Relaxed surfaces of Sc2AgSi2 (P4/mbm)

Miller indices refer to the conventional cell with roughly a = 6.6 Å, c = 4.0 Å. A slab's termination, or an adsorbate's site, needn't be the most stable one. Unless it was free, the lattice is the bulk crystal's, which may come from another functional.

A (201) slab (10 Ag, 20 Sc and 20 Si atoms), relaxed in PBEsol:
50
Lattice="6.5823 0 0 0 10.3453 0 0 0 26.3377" pbc="T T F"
Si 5.679 3.182 7.409
Si 4.195 8.354 7.409
Sc 5.422 0.381 7.779
Sc 4.451 5.554 7.779
Ag 3.331 2.739 8.306
Ag 6.543 7.912 8.306
Si 0.861 2.041 8.519
Sc 1.087 4.816 8.527
Si 2.43 7.214 8.519
Sc 2.204 9.989 8.527
Si 4.122 0.957 10.027
Si 5.751 6.129 10.027
Sc 5.483 3.336 10.272
Sc 4.39 8.509 10.272
Ag 0.017 0.469 10.612
Ag 3.274 5.642 10.612
Sc 2.143 2.692 11.007
Sc 1.148 7.865 11.007
Si 0.847 5.075 11.273
Si 2.444 10.248 11.273
Si 4.116 4.037 12.526
Si 5.758 9.21 12.526
Sc 4.421 1.244 12.786
Sc 5.452 6.417 12.786
Ag 0 3.508 13.169
Ag 3.291 8.681 13.169
Sc 1.13 0.6 13.551
Sc 2.161 5.772 13.551
Si 2.466 2.979 13.812
Si 0.825 8.152 13.812
Si 5.735 1.942 15.064
Si 4.138 7.114 15.064
Sc 4.439 4.325 15.331
Sc 5.434 9.498 15.331
Ag 3.309 1.375 15.726
Ag 6.565 6.548 15.726
Sc 1.099 3.681 16.066
Sc 2.192 8.854 16.066
Si 0.831 0.888 16.311
Si 2.46 6.06 16.311
Sc 5.495 2.201 17.811
Si 5.721 4.975 17.819
Sc 4.378 7.374 17.811
Si 4.152 10.148 17.819
Ag 3.252 4.278 18.031
Ag 0.04 9.451 18.031
Sc 2.131 1.463 18.559
Sc 1.16 6.636 18.559
Si 0.904 3.835 18.929
Si 2.387 9.008 18.929

A (211) slab (20 Ag, 40 Sc and 40 Si atoms), relaxed in PBEsol:
100
Lattice="10.1281 0 0 4.717 14.4127 0 0 0 26.7446" pbc="T T F"
Ag 0.979 1.726 7.978
Si 4.626 4.311 8.246
Si 11.465 6.114 8.296
Si 12.019 11.521 8.253
Si 8.825 13.231 8.288
Sc 6.738 5.981 8.363
Sc 14.176 13.164 8.364
Sc 3.83 1.632 8.621
Sc 11.186 8.884 8.65
Sc 9.566 4.072 8.743
Sc 6.904 11.218 8.718
Si 8.687 1.395 8.81
Si 9.285 6.765 8.801
Si 6.014 8.588 8.841
Ag 3.988 10.155 8.842
Si 6.644 13.896 8.786
Ag 6.703 2.969 8.853
Sc 3.813 6.825 9.082
Sc 11.265 14.044 9.104
Ag 2.344 4.086 9.574
Ag 9.84 11.418 9.783
Sc 8.303 8.709 10.524
Sc 0.913 1.482 10.672
Si 5.566 1.606 10.744
Si 6.047 7.096 10.725
Si 12.973 8.819 10.733
Si 13.496 14.298 10.72
Sc 5.243 4.452 10.964
Sc 11.127 6.742 11.042
Sc 12.681 11.654 10.969
Ag 5.526 12.854 11.024
Ag 8.232 5.671 11.052
Sc 8.43 13.973 11.065
Si 3.406 2.347 11.287
Si 10.363 4.142 11.295
Si 10.801 9.548 11.29
Si 7.665 11.351 11.273
Sc 8.09 2.483 11.436
Sc 5.374 9.696 11.431
Ag 3.928 6.991 12.176
Ag 11.368 14.196 12.191
Sc 2.476 4.316 12.933
Sc 9.899 11.528 12.966
Si 10.344 2.644 13.1
Si 7.153 4.443 13.066
Si 7.636 9.842 13.062
Si 4.446 11.651 13.064
Sc 9.577 0.024 13.348
Sc 6.854 7.234 13.34
Ag 9.757 8.379 13.337
Ag 2.383 1.215 13.408
Sc 5.285 2.36 13.404
Sc 12.691 9.57 13.396
Si 11.923 6.95 13.645
Si 4.987 5.152 13.678
Si 12.411 12.356 13.681
Si 9.221 14.165 13.683
Sc 9.664 5.278 13.812
Sc 6.957 12.479 13.778
Ag 8.211 2.604 14.569
Ag 5.489 9.811 14.554
Sc 4.049 7.111 15.309
Sc 11.482 14.311 15.313
Si 11.904 5.452 15.45
Si 1.339 0.046 15.455
Si 8.734 7.247 15.458
Si 9.191 12.656 15.471
Sc 1.012 2.853 15.703
Ag 3.907 3.923 15.693
Sc 8.426 10.034 15.68
Ag 11.33 11.153 15.721
Sc 6.896 5.142 15.781
Sc 4.175 12.353 15.775
Si 9.294 0.775 16.012
Si 6.093 2.499 16.02
Si 6.573 7.989 16.001
Si 3.36 9.709 16.025
Sc 11.226 8.113 16.073
Sc 3.836 0.886 16.22
Ag 7.016 12.589 16.962
Ag 9.796 5.508 17.171
Sc 5.592 9.964 17.641
Sc 8.327 2.769 17.663
Si 6.125 1.006 17.904
Si 2.854 2.829 17.943
Ag 5.437 6.625 17.892
Si 3.453 8.199 17.935
Ag 12.868 13.852 17.903
Sc 2.573 5.523 18.002
Si 10.212 10.111 17.958
Sc 9.953 12.789 18.026
Sc 0.953 0.711 18.095
Sc 8.31 7.962 18.123
Si 10.802 3.48 18.449
Sc 5.401 3.613 18.382
Sc 12.809 10.843 18.381
Si 7.514 5.283 18.499
Si 8.031 10.776 18.457
Si 4.837 12.486 18.492
Ag 11.161 7.869 18.767

A (100) slab (4 Ag, 8 Sc and 8 Si atoms), relaxed in PBEsol:
20
Lattice="3.9906 0 0 0 6.5823 0 0 0 27.0428" pbc="T T F"
Sc 0 5.503 7.555
Si 1.995 0.828 7.651
Ag 1.995 3.271 8.65
Si 1.995 5.75 9.383
Sc 0 1.16 9.66
Sc 0 4.439 10.765
Si 1.995 2.436 11.08
Ag 1.995 6.564 11.854
Si 1.995 4.116 12.719
Sc 0 2.134 13.007
Sc 0 5.425 14.035
Si 1.995 0.825 14.324
Ag 1.995 3.273 15.189
Si 1.995 5.727 15.963
Sc 0 1.148 16.278
Sc 0 4.452 17.383
Si 1.995 2.459 17.66
Ag 1.995 6.563 18.393
Si 1.995 4.119 19.392
Sc 0 2.212 19.488

A (301) slab (12 Ag, 24 Sc and 24 Si atoms), relaxed in PBEsol with the first 23 atoms held:
60
Lattice="6.5823 0 0 0 13.6619 0 0 0 26.403" pbc="T T F"
Sc 4.426 6.447 11.328
Ag 0 8.742 11.295
Sc 2.157 11.037 11.262
Si 5.752 4.06 11.529
Si 2.461 8.342 12.023
Sc 1.135 5.955 12.224
Sc 5.448 1.364 12.29
Ag 3.291 3.66 12.257
Si 4.122 12.639 12.49
Si 0.831 3.259 12.984
Sc 2.157 0.872 13.185
Ag 0 12.239 13.218
Sc 4.426 9.944 13.251
Si 5.752 7.557 13.451
Si 2.461 11.839 13.946
Sc 1.135 9.452 14.146
Sc 5.448 4.861 14.212
Ag 3.291 7.156 14.179
Si 4.122 2.474 14.413
Si 0.831 6.756 14.907
Ag 0 2.074 15.141
Sc 2.157 4.369 15.108
Sc 4.426 13.441 15.174
Si 5.704 10.813 7.632
Sc 4.436 13.146 7.639
Ag 0.166 1.722 7.672
Si 2.618 1.326 8.079
Sc 1.111 12.653 8.426
Sc 5.441 8.135 8.507
Si 4.2 5.754 8.577
Ag 3.34 10.528 8.583
Si 0.877 9.909 8.955
Sc 4.373 2.995 9.345
Sc 2.21 7.551 9.386
Ag 6.559 5.396 9.488
Si 5.707 0.587 9.672
Si 2.462 4.862 9.935
Sc 1.201 2.474 10.305
Ag 3.268 0.168 10.369
Sc 5.507 11.527 10.408
Si 4.132 9.141 10.6
Si 0.841 13.437 11.081
Si 5.741 11.026 15.369
Si 2.447 1.674 15.833
Ag 3.259 10.681 16.026
Sc 1.066 12.944 16.02
Sc 5.396 8.355 16.162
Si 4.127 5.945 16.498
Ag 0.025 5.346 16.907
Si 0.811 10.164 16.87
Sc 4.371 3.257 17.051
Sc 2.229 7.817 17.084
Si 5.705 0.897 17.478
Ag 3.248 0.294 17.85
Sc 1.144 2.674 17.929
Si 2.387 5.063 17.864
Sc 5.486 11.792 17.996
Si 3.976 9.54 18.213
Sc 2.184 11.355 18.777
Si 0.886 13.66 18.8
